Relaxed structures: Ba2SiTeSe3

In Ba2SiTeSe3, every Ba atom was replaced by Sr or Pb. Each began in the structure of Ba2SiTeSe3, and the atoms and the lattice relaxed within its symmetry.

Ba2SiTeSe3 (P21/m), relaxed in r2SCAN (VASP):
{"group": "P2_1/m", "cell": {"a": 7.144, "b": 7.159, "c": 9.336, "beta": 107.94}, "sites": [["Ba", "2e", 0.2251, 0.25, 0.4344], ["Ba", "2e", 0.2959, 0.25, 0.9545], ["Se", "2e", 0.0821, 0.75, 0.3595], ["Se", "4f", 0.4945, 0.0013, 0.2736], ["Si", "2e", 0.2922, 0.75, 0.2202], ["Te", "2e", 0.1414, 0.75, 0.9369]]}

Sr2SiTeSe3 (P21/m), relaxed in PBEsol (VASP):
{"group": "P2_1/m", "cell": {"a": 6.946, "b": 6.93, "c": 8.625, "beta": 107.12}, "sites": [["Se", "2e", 0.0777, 0.75, 0.3768], ["Se", "4f", 0.4933, 0.005, 0.2629], ["Si", "2e", 0.2772, 0.75, 0.2111], ["Sr", "2e", 0.2505, 0.25, 0.4441], ["Sr", "2e", 0.2852, 0.25, 0.9461], ["Te", "2e", 0.1164, 0.75, 0.9106]]}

Pb2SiTeSe3 (P21/m), unstable to distortion according to a learned potential, relaxed in PBEsol (VASP):
{"group": "P2_1/m", "cell": {"a": 7.022, "b": 6.778, "c": 8.544, "beta": 107.28}, "sites": [["Pb", "2e", 0.2443, 0.25, 0.9351], ["Pb", "2e", 0.271, 0.25, 0.44], ["Se", "2e", 0.0818, 0.75, 0.3761], ["Se", "4f", 0.4977, 0.5089, 0.7309], ["Si", "2e", 0.2862, 0.75, 0.2155], ["Te", "2e", 0.1131, 0.75, 0.9108]]}

Pb2SiTeSe3 (P21/m), held on the lattice of Ba2SiTeSe3, relaxed in r2SCAN (VASP):
{"group": "P2_1/m", "cell": {"a": 7.144, "b": 7.159, "c": 9.335, "beta": 107.94}, "sites": [["Pb", "2e", 0.2225, 0.25, 0.9353], ["Pb", "2e", 0.2846, 0.25, 0.439], ["Se", "2e", 0.0709, 0.75, 0.3489], ["Se", "4f", 0.4906, 0.002, 0.7083], ["Si", "2e", 0.301, 0.75, 0.2277], ["Te", "2e", 0.139, 0.75, 0.9446]]}

Pb2SiTeSe3 (P21/m), held on the lattice of Ba2SiTeSe3, relaxed in PBEsol (VASP):
{"group": "P2_1/m", "cell": {"a": 7.005, "b": 7.02, "c": 9.22, "beta": 108.19}, "sites": [["Pb", "2e", 0.2358, 0.25, 0.9382], ["Pb", "2e", 0.2789, 0.25, 0.4363], ["Se", "2e", 0.0673, 0.75, 0.352], ["Se", "4f", 0.4872, 0.5028, 0.7113], ["Si", "2e", 0.2978, 0.75, 0.2253], ["Te", "2e", 0.1327, 0.75, 0.9378]]}
